Relaxed structures from a DFT study of interstitial H in amorphous In-Ga oxide (In:Ga = 3:1)

They can include metastable forms and reference structures, such as a clean host or a free molecule. Learned potentials proposed many of the starting structures, and made any amorphous part.

A periodic cell (Ga18HIn54O108, charge +1), relaxed in r2SCAN:
181
Lattice="13.3577 0 0 0 13.3577 0 0 0 13.3577" pbc="T T T"
O 8.741 2.316 0.079
In 0.01 4.604 0.093
Ga 11.702 10.351 0.058
O 2.185 13.334 0.068
In 0.974 8.679 0.156
O 11.636 5.826 0.41
O 0.148 10.565 0.407
O 11.757 8.507 0.462
O 8.264 8.827 0.484
O 11.819 3.049 0.646
O 2.777 10.021 0.649
O 6.431 6.099 0.71
In 10.113 4.373 0.89
Ga 11.515 13.196 0.892
O 10.689 11.526 1.019
O 3.652 2.454 1.079
In 1.37 1.707 1.332
Ga 4.351 9.202 1.264
O 13.236 0.103 1.371
In 1.357 11.898 1.485
O 6.561 3.092 1.622
In 6.51 11.948 1.615
O 1.326 4.514 1.701
O 4.873 13.172 1.749
In 2.673 6.11 1.91
O 9.424 6.25 1.886
O 1.122 7.606 1.852
In 8.248 1.926 2.069
O 4.172 7.602 2.134
O 10.419 0.614 2.192
In 11.435 7.118 2.206
Ga 8.376 9.082 2.241
O 5.468 10.254 2.206
Ga 4.888 3.082 2.347
O 7.778 0.012 2.548
O 9.568 3.413 2.707
In 11.463 2.328 2.809
O 4.367 4.811 2.802
In 5.844 6.413 2.806
O 8.021 10.784 2.795
O 2.214 0.308 2.879
In 9.682 12.1 2.965
O 0.156 2.339 3.098
O 9.867 8.505 3.184
O 7.132 8.101 3.335
O 0.865 10.81 3.279
O 12.051 5.334 3.412
In 1 8.71 3.539
In 4.179 0.229 3.674
In 0.579 4.347 3.675
O 11.151 10.991 3.872
O 4.912 2.17 3.962
O 1.941 5.942 4.017
O 12.428 8.014 3.97
In 8.772 6.847 4.068
In 6.297 10.176 4.146
O 7.47 5.277 4.261
Ga 7.321 0.137 4.404
Ga 12.865 11.415 4.388
O 5.819 12.43 4.437
O 7.549 1.982 4.526
O 12.836 13.208 4.527
In 1.24 1.026 4.624
O 10.719 2.286 4.774
O 2.051 3.124 4.867
In 3.457 4.815 4.856
O 4.866 6.582 4.914
O 4.354 9.991 4.854
O 8.822 12.619 4.935
In 9.023 3.559 5.006
In 10.908 9.236 4.993
In 12.179 6.253 5.34
O 1.939 8.644 5.276
O 3.106 0.021 5.619
Ga 6.052 2.651 5.575
O 10.31 7.225 5.555
In 3.87 8.163 5.806
O 7.547 10.164 5.804
In 11.589 0.838 5.899
O 12.756 10.301 5.921
O 4.861 3.992 6.111
O 13.029 4.505 6.115
In 3.911 11.425 6.199
In 6.267 5.659 6.272
O 10.184 4.716 6.418
Ga 8.899 11.485 6.39
O 0.33 1.432 6.507
O 7.433 3.8 6.539
O 7.703 7.192 6.487
O 5.737 1.238 6.724
O 10.071 10.086 6.725
In 1.298 3.303 6.857
O 10.586 12.697 6.944
O 13.219 7.253 7.045
In 0.922 9.255 6.984
O 2.448 5.11 7.078
Ga 7.147 8.894 7.079
O 5.306 8.899 7.231
In 9.403 6.376 7.424
O 2.271 10.828 7.358
In 3.789 0.887 7.528
O 11.144 1.904 7.723
In 11.675 3.914 7.71
Ga 1.478 6.498 7.73
O 2.673 7.922 7.685
O 5.05 12.335 7.654
In 11.634 11.018 7.833
O 7.977 12.127 7.942
Ga 6.706 0.208 7.999
O 5.158 6.163 8.068
O 13.249 12.409 8.149
O 8.122 1.458 8.224
O 2.838 2.59 8.241
In 4.005 4.484 8.483
In 9.793 0.368 8.649
In 12.977 1.043 8.644
O 0.144 3.132 8.663
In 7.58 3.42 8.678
O 10.287 7.711 8.708
O 7.854 9.161 8.73
Ga 1.521 11.793 8.713
O 13.041 9.627 8.788
In 4.457 8.028 8.946
O 5.544 3.238 8.982
O 8.57 5.219 9.09
In 12.281 7.316 9.149
O 2.813 13.097 9.12
O 11.503 5.234 9.345
O 0.862 6.481 9.448
O 10.131 11.603 9.445
Ga 8.348 10.809 9.501
O 5.893 0.37 9.729
In 4.753 11.806 9.66
O 4.067 9.877 9.88
O 11.436 0.517 9.992
In 1.567 2.999 10.248
In 8.925 8.011 10.268
O 6.7 11.188 10.399
H 12.584 4.44 10.549
O 2.824 4.572 10.501
O 1.243 11.361 10.518
O 0.585 1.2 10.659
In 9.858 4.921 10.721
Ga 13.329 9.932 10.707
In 5.415 2.259 10.765
O 4.009 7.139 10.763
O 7.613 2.855 10.885
O 12.313 8.342 10.992
O 8.981 0.133 11.058
O 10.435 2.952 11.101
O 8.863 9.883 11.121
Ga 10.859 12.45 11.067
In 2.032 6.574 11.185
O 13.071 3.969 11.274
In 2.132 13.242 11.271
O 3.42 1.828 11.462
O 1.596 8.893 11.536
In 7.01 12.934 11.532
O 7.203 7.496 11.576
O 11.867 10.955 11.63
Ga 9.039 1.896 11.656
O 10.122 6.838 11.658
O 3.97 12.129 11.684
In 12.207 2.028 11.795
In 3.384 10.027 11.836
O 5.273 4.161 12.067
In 7.068 9.66 12.228
In 5.207 6.627 12.391
Ga 11.853 7.222 12.412
O 11.264 0.326 12.526
O 6.047 1.156 12.513
O 0.408 6.581 12.563
In 3.276 3.76 12.713
O 8.75 4.866 12.69
O 1.267 2.897 12.934
O 5.052 8.945 12.857
In 7.027 3.664 13.017
O 3.206 5.875 13.14
O 7.063 11.579 13.085
In 4.213 0.581 13.327
In 8.349 6.823 13.355

A periodic cell (Ga18HIn54O108, charge +1), relaxed in HSE06:
181
Lattice="13.3577 0 0 0 13.3577 0 0 0 13.3577" pbc="T T T"
O 8.722 2.241 0.041
In 8.324 6.81 0.008
Ga 11.687 10.34 0.04
In 0.026 4.596 0.069
In 0.968 8.696 0.143
O 2.196 13.331 0.064
O 11.666 5.822 0.416
O 0.129 10.564 0.383
O 11.76 8.5 0.452
O 8.258 8.813 0.498
O 11.845 3.037 0.566
O 2.759 10.088 0.641
O 6.382 6.227 0.728
In 10.149 4.372 0.849
Ga 11.524 13.176 0.879
O 10.691 11.515 1.011
O 3.702 2.474 1.079
In 1.356 1.683 1.322
Ga 4.326 9.276 1.251
O 13.248 0.083 1.353
In 1.353 11.878 1.448
O 6.604 3.108 1.603
In 6.514 11.956 1.622
O 1.298 4.568 1.695
O 4.86 13.146 1.749
O 1.1 7.653 1.849
In 2.631 6.143 1.891
O 9.461 6.243 1.861
In 8.279 1.934 2.043
O 4.065 7.69 2.131
O 10.454 0.582 2.198
In 11.469 7.119 2.198
O 5.495 10.242 2.224
Ga 4.936 3.123 2.337
Ga 8.36 9.067 2.256
O 7.795 0.029 2.53
O 9.636 3.381 2.611
In 11.455 2.305 2.817
O 4.397 4.855 2.781
In 5.723 6.564 2.752
O 8.018 10.778 2.797
O 2.221 0.364 2.882
In 9.69 12.083 2.957
O 0.135 2.362 3.072
O 9.87 8.491 3.169
O 7.161 8.024 3.33
O 0.853 10.83 3.259
O 12.081 5.359 3.443
In 0.985 8.744 3.541
In 4.185 0.269 3.664
In 0.589 4.362 3.655
O 4.937 2.19 3.942
O 11.152 10.976 3.857
O 1.972 5.934 4
In 8.835 6.769 3.97
O 12.43 8.021 3.969
In 6.293 10.262 4.176
Ga 7.348 0.155 4.383
O 7.725 5.161 4.443
Ga 12.853 11.429 4.376
O 5.835 12.467 4.402
O 12.835 13.221 4.535
In 1.231 1.048 4.611
O 7.561 1.98 4.575
O 10.687 2.287 4.776
In 3.477 4.813 4.826
O 2.027 3.152 4.855
O 4.908 6.598 4.898
O 4.371 10.019 4.892
O 8.811 12.582 4.91
In 10.899 9.22 4.972
In 9.025 3.554 5.13
O 1.956 8.665 5.255
In 12.172 6.253 5.364
O 10.304 7.204 5.541
O 3.109 0.028 5.605
Ga 6.063 2.64 5.606
In 3.884 8.17 5.795
O 7.536 10.14 5.812
In 11.608 0.871 5.907
O 12.762 10.308 5.903
O 4.88 4.01 6.062
O 13.029 4.542 6.19
In 3.844 11.438 6.208
In 6.282 5.642 6.294
Ga 8.883 11.471 6.379
O 0.334 1.453 6.486
O 10.207 4.699 6.518
O 7.402 3.759 6.632
O 7.671 7.17 6.584
O 10.087 10.1 6.69
O 5.715 1.236 6.755
In 1.3 3.309 6.856
O 10.589 12.718 6.919
O 13.225 7.268 7.048
In 0.911 9.249 6.963
O 2.448 5.102 7.088
Ga 7.134 8.881 7.101
O 5.3 8.87 7.242
In 9.384 6.365 7.426
O 2.227 10.831 7.358
In 3.772 0.872 7.531
O 2.673 7.921 7.65
O 11.165 1.916 7.729
Ga 1.482 6.499 7.716
O 5.008 12.325 7.651
In 11.704 3.925 7.776
In 11.632 11.035 7.798
O 7.962 12.125 7.918
Ga 6.701 0.208 8.01
O 5.124 6.143 8.065
O 13.228 12.435 8.146
O 2.849 2.587 8.218
O 8.122 1.443 8.271
In 3.989 4.475 8.5
In 9.8 0.36 8.615
In 12.964 1.049 8.67
O 0.172 3.103 8.677
In 7.568 3.404 8.731
O 10.287 7.648 8.738
O 7.886 9.17 8.729
Ga 1.487 11.799 8.713
O 13.022 9.649 8.77
In 4.428 8.008 8.934
O 5.532 3.257 9.027
O 8.593 5.18 9.117
O 2.777 13.1 9.108
In 12.29 7.303 9.155
O 11.562 5.219 9.425
O 0.884 6.514 9.437
O 10.12 11.604 9.418
Ga 8.346 10.814 9.501
In 4.753 11.785 9.648
O 5.875 0.352 9.728
O 4.072 9.86 9.868
O 11.403 0.519 9.983
In 1.572 2.979 10.273
In 8.935 8.023 10.283
O 6.701 11.193 10.392
O 2.81 4.561 10.507
O 1.212 11.365 10.51
H 12.6 4.428 10.572
O 0.571 1.197 10.691
In 9.872 4.925 10.731
Ga 13.3 9.942 10.688
In 5.378 2.225 10.758
O 4.004 7.132 10.763
O 7.598 2.798 10.891
O 12.323 8.334 10.984
O 8.972 0.086 11.081
O 10.425 2.952 11.105
O 8.851 9.886 11.126
Ga 10.838 12.448 11.053
In 2.032 6.567 11.18
O 13.092 3.943 11.284
In 2.131 13.236 11.263
O 3.401 1.823 11.457
O 1.603 8.897 11.546
In 6.998 12.92 11.534
Ga 9.053 1.855 11.628
O 7.207 7.508 11.586
O 11.834 10.944 11.614
O 3.939 12.11 11.645
O 10.118 6.828 11.676
In 12.186 2.037 11.825
In 3.377 10.029 11.81
O 5.287 4.143 12.087
In 7.078 9.656 12.249
In 5.197 6.651 12.389
Ga 11.858 7.217 12.409
O 11.277 0.309 12.516
O 6.012 1.129 12.496
O 0.414 6.576 12.548
In 3.301 3.769 12.728
O 8.729 4.85 12.714
O 5.029 8.982 12.857
O 1.32 2.913 12.972
In 7.045 3.571 12.966
O 3.216 5.878 13.146
O 7.02 11.57 13.088
In 4.202 0.6 13.353

A periodic cell (Ga18In54O108), relaxed in r2SCAN:
180
Lattice="13.3577 0 0 0 13.3577 0 0 0 13.3577" pbc="T T T"
O 2.122 0.078 0.016
O 8.731 2.275 0.033
In 8.37 6.774 0.029
In 13.262 4.614 0.122
Ga 11.742 10.396 0.078
In 1.016 8.742 0.167
O 0.192 10.636 0.426
O 11.631 5.929 0.478
O 11.801 8.562 0.458
O 8.308 8.776 0.514
O 2.839 9.966 0.62
O 6.463 6.035 0.719
O 11.757 3.118 0.85
Ga 11.465 13.258 0.884
In 10.124 4.464 1.042
O 10.713 11.556 1.038
O 3.606 2.475 1.055
O 13.179 0.247 1.335
In 1.365 1.863 1.279
Ga 4.391 9.134 1.251
In 1.299 12.059 1.491
O 6.54 3.052 1.575
In 6.491 11.911 1.603
O 1.306 4.446 1.691
O 4.814 13.089 1.715
O 1.187 7.629 1.838
In 2.683 6.069 1.879
In 8.237 1.881 2
O 9.406 6.299 1.967
O 4.223 7.542 2.129
O 10.358 0.621 2.208
In 11.418 7.198 2.234
O 5.482 10.205 2.207
Ga 4.873 3.062 2.318
Ga 8.384 9.034 2.277
O 7.725 13.35 2.547
O 2.191 0.341 2.824
O 9.49 3.377 2.763
O 4.381 4.792 2.79
In 5.898 6.364 2.833
O 8.025 10.757 2.786
In 11.452 2.308 2.85
In 9.658 12.088 2.97
O 0.159 2.349 3.12
O 9.864 8.514 3.27
O 0.893 10.86 3.266
O 12.068 5.435 3.392
O 7.141 8.096 3.389
In 1.072 8.759 3.505
In 4.159 0.214 3.632
In 0.558 4.36 3.686
O 4.918 2.136 3.927
O 11.158 11.026 3.886
O 1.96 5.944 3.978
O 12.48 8.119 3.95
O 7.434 5.308 4.248
In 6.306 10.148 4.151
In 8.765 6.893 4.271
Ga 7.279 0.128 4.405
Ga 12.885 11.421 4.384
O 5.789 12.397 4.423
O 7.53 1.965 4.535
O 12.859 13.214 4.517
In 1.246 1.063 4.592
O 10.752 2.284 4.819
O 2.094 3.129 4.822
In 3.481 4.815 4.823
In 8.977 3.539 4.944
O 4.881 6.562 4.936
O 4.365 9.957 4.864
O 8.786 12.609 4.933
In 10.933 9.279 5.028
In 12.292 6.367 5.295
O 1.957 8.647 5.273
O 3.093 0.002 5.562
Ga 6.064 2.642 5.593
O 10.421 7.269 5.636
In 3.879 8.135 5.819
O 7.57 10.129 5.805
In 11.599 0.787 5.903
O 13.096 4.522 5.918
O 12.771 10.333 5.932
O 4.873 3.982 6.085
In 3.907 11.429 6.156
O 10.121 4.716 6.256
In 6.292 5.643 6.303
Ga 8.884 11.497 6.407
O 0.326 1.485 6.48
O 7.82 7.132 6.482
O 7.433 3.789 6.57
O 5.779 1.184 6.687
O 10.073 10.115 6.743
In 1.355 3.334 6.811
O 13.286 7.296 7.047
In 0.951 9.286 6.977
O 10.549 12.704 6.963
O 2.458 5.155 7.075
Ga 7.21 8.833 7.067
O 5.365 8.801 7.209
In 11.672 3.863 7.399
O 2.285 10.854 7.361
In 3.808 0.866 7.47
In 9.581 6.316 7.526
O 5.017 12.321 7.637
O 11.182 1.875 7.722
O 2.693 7.945 7.723
Ga 1.506 6.52 7.784
In 11.632 11.047 7.852
Ga 6.736 0.226 8.016
O 2.905 2.589 8.035
O 7.96 12.12 7.952
O 5.175 6.101 8.098
O 13.261 12.46 8.078
O 8.129 1.492 8.284
O 0.085 3.27 8.549
In 3.997 4.403 8.456
In 13.058 1.106 8.615
In 9.805 0.402 8.681
O 10.299 7.878 8.7
Ga 1.511 11.831 8.701
In 7.612 3.485 8.751
O 11.38 5.404 8.797
O 7.812 9.1 8.753
O 13.068 9.671 8.782
In 4.512 8.006 8.949
O 5.563 3.204 8.989
In 12.286 7.412 9.116
O 2.793 13.144 9.098
O 8.67 5.237 9.201
O 10.116 11.567 9.448
O 0.831 6.427 9.49
Ga 8.35 10.737 9.509
In 4.743 11.794 9.643
O 5.9 0.325 9.723
O 4.077 9.859 9.88
O 11.505 0.423 9.967
In 8.923 7.889 10.266
In 0.922 3.597 10.415
O 6.696 11.122 10.4
O 2.71 4.564 10.511
O 1.201 11.462 10.508
O 0.564 1.45 10.591
In 10.318 4.833 10.62
Ga 13.355 9.992 10.712
In 5.446 2.203 10.776
O 10.242 2.765 10.75
O 4.045 7.112 10.751
O 7.506 2.867 10.928
O 8.946 0.087 11.007
O 12.388 8.387 10.992
O 8.878 9.79 11.112
Ga 10.818 12.41 11.061
In 2.132 0.081 11.196
In 2.06 6.666 11.214
O 12.467 4.067 11.445
O 10.299 6.742 11.527
O 1.63 8.941 11.533
In 6.993 12.848 11.541
O 3.533 1.779 11.56
Ga 8.906 1.858 11.617
In 12.012 1.966 11.601
O 7.247 7.423 11.605
O 11.872 10.976 11.651
O 3.942 12.154 11.655
In 3.433 10.063 11.852
O 5.286 4.214 12.058
In 7.11 9.594 12.241
In 5.227 6.569 12.393
Ga 11.915 7.249 12.409
O 11.164 0.331 12.513
O 6.091 1.062 12.536
In 3.277 3.76 12.589
O 0.426 6.587 12.57
O 1.25 3.064 12.784
O 8.862 4.852 12.755
O 5.104 8.902 12.845
In 7.067 3.748 13.016
O 3.216 5.889 13.125
O 7.122 11.507 13.103
In 4.203 0.579 13.312

A periodic cell (Ga18HIn54O108, charge -1), relaxed in r2SCAN:
181
Lattice="13.3577 0 0 0 13.3577 0 0 0 13.3577" pbc="T T T"
O 8.636 2.215 0.041
In 8.242 6.776 0.088
Ga 11.663 10.301 0.07
In 1.18 8.614 0.151
O 11.652 5.869 0.434
O 11.408 8.508 0.414
O 8.225 8.78 0.535
O 0.109 10.363 0.47
O 2.817 10.077 0.686
O 11.673 3.086 0.772
O 6.285 6.201 0.753
Ga 11.469 13.152 0.872
In 10.109 4.475 0.992
O 10.63 11.499 0.993
O 3.54 2.28 1.16
Ga 4.376 9.18 1.288
In 1.238 1.456 1.359
In 1.361 11.744 1.436
O 1.51 4.564 1.457
O 13.169 13.22 1.473
O 6.487 3.056 1.601
In 6.557 11.897 1.599
O 4.845 13.03 1.701
In 2.697 6.251 1.866
O 1.007 7.61 1.899
In 8.192 1.9 2.023
O 9.412 6.298 1.988
O 10.393 0.586 2.183
In 11.468 7.186 2.173
O 5.524 10.219 2.208
Ga 4.817 3.038 2.332
Ga 8.43 9.039 2.286
O 4.172 7.712 2.366
O 7.752 13.345 2.554
O 4.357 4.805 2.733
In 11.411 2.321 2.802
O 9.473 3.385 2.752
O 8.061 10.754 2.804
O 2.191 0.187 2.86
In 5.856 6.426 2.869
O 0.129 2.306 3.048
In 9.693 12.083 2.978
O 12.132 5.411 3.292
O 9.902 8.51 3.268
O 0.949 10.775 3.316
O 7.181 8.097 3.406
In 0.626 4.334 3.45
In 4.174 0.152 3.608
In 1.092 8.696 3.574
O 4.908 2.089 3.929
O 1.925 5.954 3.911
O 11.186 10.993 3.876
O 12.484 8.096 3.977
O 7.438 5.307 4.235
In 8.832 6.846 4.199
In 6.339 10.123 4.151
Ga 7.293 0.096 4.408
Ga 12.914 11.386 4.365
O 5.811 12.362 4.419
O 7.53 1.943 4.488
O 12.878 13.171 4.527
In 1.261 1.007 4.58
O 2.099 3.123 4.649
O 10.757 2.253 4.796
In 3.462 4.834 4.759
In 8.975 3.493 4.928
O 4.894 6.542 4.913
O 4.394 9.9 4.855
O 8.81 12.601 4.937
In 10.951 9.253 5.04
In 12.357 6.338 5.221
O 1.99 8.578 5.335
O 3.113 13.263 5.529
Ga 6.062 2.601 5.561
O 10.471 7.219 5.612
O 13.093 4.493 5.794
O 7.59 10.132 5.819
In 11.63 0.77 5.894
In 3.924 8.097 5.851
O 12.803 10.311 5.934
O 4.896 3.984 6.002
O 10.094 4.694 6.203
In 6.376 5.627 6.215
In 3.932 11.354 6.156
O 0.321 1.5 6.415
Ga 8.914 11.491 6.413
O 7.431 3.734 6.549
O 7.865 7.141 6.466
In 1.365 3.337 6.648
O 5.835 1.131 6.654
O 10.105 10.106 6.752
O 2.463 5.189 6.855
O 10.56 12.696 6.949
In 0.974 9.272 7.005
O 13.331 7.273 7.08
Ga 7.246 8.826 7.073
O 5.394 8.812 7.225
In 11.685 3.844 7.26
In 3.842 0.762 7.409
O 2.317 10.826 7.393
In 9.614 6.302 7.489
O 5.049 12.265 7.627
O 11.195 1.886 7.702
O 2.98 2.532 7.698
Ga 1.568 6.481 7.763
O 2.733 7.914 7.779
In 11.671 11.076 7.845
Ga 6.78 0.226 8.022
O 5.242 6.085 7.969
O 7.994 12.118 7.957
O 13.292 12.523 8.003
In 4.089 4.332 8.152
O 8.173 1.481 8.298
O 0.121 3.333 8.387
In 13.068 1.176 8.643
In 9.848 0.382 8.69
O 11.459 5.401 8.68
O 10.294 7.84 8.702
Ga 1.511 11.87 8.667
In 7.623 3.459 8.753
O 7.827 9.091 8.769
O 13.095 9.693 8.777
O 5.577 3.179 8.986
In 4.576 7.945 8.951
In 12.304 7.41 9.075
O 2.826 13.14 9.085
O 8.758 5.159 9.164
H 2.781 4.34 9.519
O 0.907 6.277 9.496
Ga 8.419 10.717 9.526
O 10.156 11.554 9.462
In 4.8 11.766 9.639
O 5.904 0.336 9.711
O 11.555 0.393 9.91
O 4.199 9.8 9.933
In 0.944 3.978 10.141
In 8.918 7.844 10.28
O 6.776 11.163 10.411
O 0.622 1.634 10.515
In 10.487 4.792 10.51
O 1.148 11.54 10.476
O 4.054 6.894 10.644
Ga 13.341 10.011 10.724
In 5.361 2.228 10.787
O 7.513 2.843 10.936
O 12.337 8.395 10.926
O 9.026 0.127 11.028
O 10.422 2.777 10.955
O 8.925 9.746 11.121
Ga 10.92 12.47 11.071
In 2.031 0.116 11.154
In 2.045 6.812 11.285
O 12.541 4.245 11.35
O 10.264 6.647 11.485
O 1.634 9.052 11.462
In 7.059 12.928 11.516
O 3.44 1.706 11.588
Ga 8.995 1.904 11.64
O 7.184 7.476 11.617
O 3.961 12.156 11.62
O 11.898 10.982 11.677
O 1.885 4.754 11.837
In 12.289 2.133 11.932
In 3.435 10.123 11.855
O 5.034 4.055 12.214
In 7.145 9.663 12.231
In 5.131 6.82 12.434
Ga 11.817 7.282 12.388
O 11.348 0.35 12.514
O 6.016 1.065 12.506
O 0.321 6.832 12.596
In 3.042 3.419 12.823
O 8.663 4.852 12.883
O 5.105 9.067 12.864
In 6.945 3.645 12.993
O 0.815 2.583 13.057
O 7.178 11.58 13.082
O 3.107 7.012 13.237
In 4.179 0.396 13.272
In 0.044 4.71 13.316
O 2.102 13.215 13.349

A periodic cell (Ga18HIn54O108, charge -1), relaxed in HSE06:
181
Lattice="13.3577 0 0 0 13.3577 0 0 0 13.3577" pbc="T T T"
O 8.599 2.175 0.038
Ga 11.666 10.287 0.042
In 8.192 6.763 0.139
In 1.198 8.614 0.142
O 11.666 5.864 0.446
O 11.421 8.497 0.408
O 0.118 10.357 0.411
O 8.235 8.767 0.558
O 2.821 10.096 0.671
O 11.641 3.079 0.787
O 6.231 6.271 0.773
Ga 11.496 13.136 0.859
In 10.116 4.487 1.015
O 10.659 11.488 0.98
O 3.532 2.302 1.144
Ga 4.371 9.22 1.307
In 1.256 1.451 1.364
In 1.348 11.728 1.399
O 1.488 4.617 1.473
O 13.196 13.214 1.461
O 6.468 3.07 1.582
In 6.556 11.923 1.607
O 4.851 13.055 1.691
In 2.695 6.277 1.88
O 1.04 7.656 1.906
In 8.161 1.937 2.022
O 9.421 6.297 2.007
O 10.437 0.554 2.18
In 11.453 7.183 2.175
O 5.514 10.258 2.232
Ga 4.802 3.063 2.321
Ga 8.42 9.056 2.304
O 4.164 7.74 2.367
O 7.776 0.014 2.529
O 4.346 4.825 2.745
In 11.408 2.298 2.795
O 9.469 3.374 2.771
O 8.064 10.778 2.793
O 2.207 0.226 2.875
In 5.83 6.458 2.898
O 0.124 2.32 3.036
In 9.712 12.08 2.963
O 12.14 5.42 3.3
O 9.889 8.508 3.277
O 0.928 10.771 3.279
In 0.626 4.347 3.436
O 7.17 8.129 3.416
In 4.184 0.172 3.603
In 1.071 8.705 3.591
O 4.914 2.101 3.912
O 1.92 5.96 3.917
O 11.19 10.984 3.862
O 12.475 8.083 3.979
O 7.383 5.371 4.222
In 8.81 6.856 4.2
In 6.336 10.16 4.165
Ga 12.912 11.388 4.348
Ga 7.321 0.098 4.377
O 5.831 12.39 4.379
O 7.53 1.938 4.5
O 12.901 13.165 4.541
In 1.258 1.032 4.568
O 2.078 3.15 4.65
O 10.759 2.214 4.783
In 3.447 4.847 4.767
O 4.86 6.559 4.934
O 4.418 9.929 4.911
O 8.812 12.576 4.914
In 9.003 3.442 4.959
In 10.953 9.249 5.027
In 12.329 6.327 5.22
O 1.996 8.626 5.333
O 3.123 13.268 5.524
Ga 6.054 2.599 5.559
O 10.454 7.207 5.603
O 13.085 4.516 5.83
O 7.584 10.114 5.826
In 11.666 0.772 5.901
In 3.919 8.121 5.861
O 12.804 10.308 5.914
O 4.897 3.992 5.982
O 10.101 4.672 6.211
In 6.357 5.63 6.21
In 3.865 11.369 6.171
O 0.332 1.511 6.401
Ga 8.902 11.477 6.396
O 7.428 3.736 6.527
O 7.86 7.118 6.494
O 5.817 1.139 6.671
In 1.363 3.339 6.652
O 10.118 10.115 6.725
O 2.456 5.18 6.869
O 10.567 12.703 6.921
In 0.95 9.268 7.001
O 13.334 7.279 7.094
Ga 7.25 8.809 7.087
O 5.407 8.76 7.244
In 11.7 3.844 7.276
In 3.83 0.756 7.414
O 2.273 10.825 7.398
In 9.598 6.271 7.488
O 5.005 12.256 7.633
O 11.207 1.892 7.689
O 2.997 2.536 7.659
Ga 1.571 6.481 7.768
O 2.738 7.908 7.769
In 11.663 11.088 7.824
O 7.987 12.127 7.927
Ga 6.779 0.23 8.015
O 5.24 6.052 7.984
O 13.265 12.545 8.008
In 4.096 4.309 8.144
O 8.18 1.473 8.295
O 0.135 3.309 8.403
In 9.844 0.363 8.645
In 13.047 1.182 8.674
In 7.616 3.437 8.745
O 11.489 5.387 8.69
O 10.284 7.782 8.714
Ga 1.481 11.884 8.663
O 7.861 9.089 8.77
O 13.069 9.705 8.763
O 5.582 3.169 8.995
In 4.565 7.917 8.951
O 8.796 5.085 9.14
In 12.3 7.399 9.07
O 2.78 13.161 9.067
O 10.143 11.556 9.437
H 2.78 4.319 9.517
O 0.924 6.276 9.503
Ga 8.428 10.71 9.526
In 4.829 11.744 9.64
O 5.915 0.312 9.702
O 11.509 0.397 9.881
O 4.229 9.784 9.935
In 0.94 3.993 10.143
In 8.949 7.857 10.31
O 6.799 11.166 10.414
O 0.596 1.614 10.546
In 10.514 4.777 10.492
O 1.128 11.538 10.464
O 4.066 6.915 10.674
Ga 13.331 10.009 10.71
In 5.369 2.192 10.777
O 7.532 2.806 10.927
O 12.349 8.377 10.914
O 10.447 2.797 11.028
In 2.024 0.103 11.142
O 9.041 0.108 11.065
O 8.937 9.75 11.128
Ga 10.912 12.481 11.06
In 2.055 6.805 11.294
O 12.567 4.25 11.364
O 10.286 6.617 11.47
O 1.645 9.048 11.456
In 7.083 12.913 11.524
O 3.438 1.668 11.571
Ga 9.016 1.891 11.644
O 7.207 7.498 11.645
O 11.873 10.972 11.648
O 3.94 12.138 11.588
O 1.908 4.746 11.837
In 3.437 10.117 11.838
In 12.307 2.156 11.986
O 5.051 3.947 12.187
In 7.183 9.667 12.26
Ga 11.825 7.269 12.387
O 11.398 0.344 12.504
O 6.001 1.018 12.481
In 5.124 6.926 12.462
O 0.331 6.836 12.596
In 3.062 3.384 12.777
O 5.113 9.11 12.882
In 6.949 3.594 12.964
O 8.623 4.848 12.964
O 0.817 2.6 13.092
O 7.161 11.573 13.094
O 3.098 7.04 13.244
In 4.173 0.377 13.257
In 0.071 4.733 13.316
O 2.111 13.208 13.344
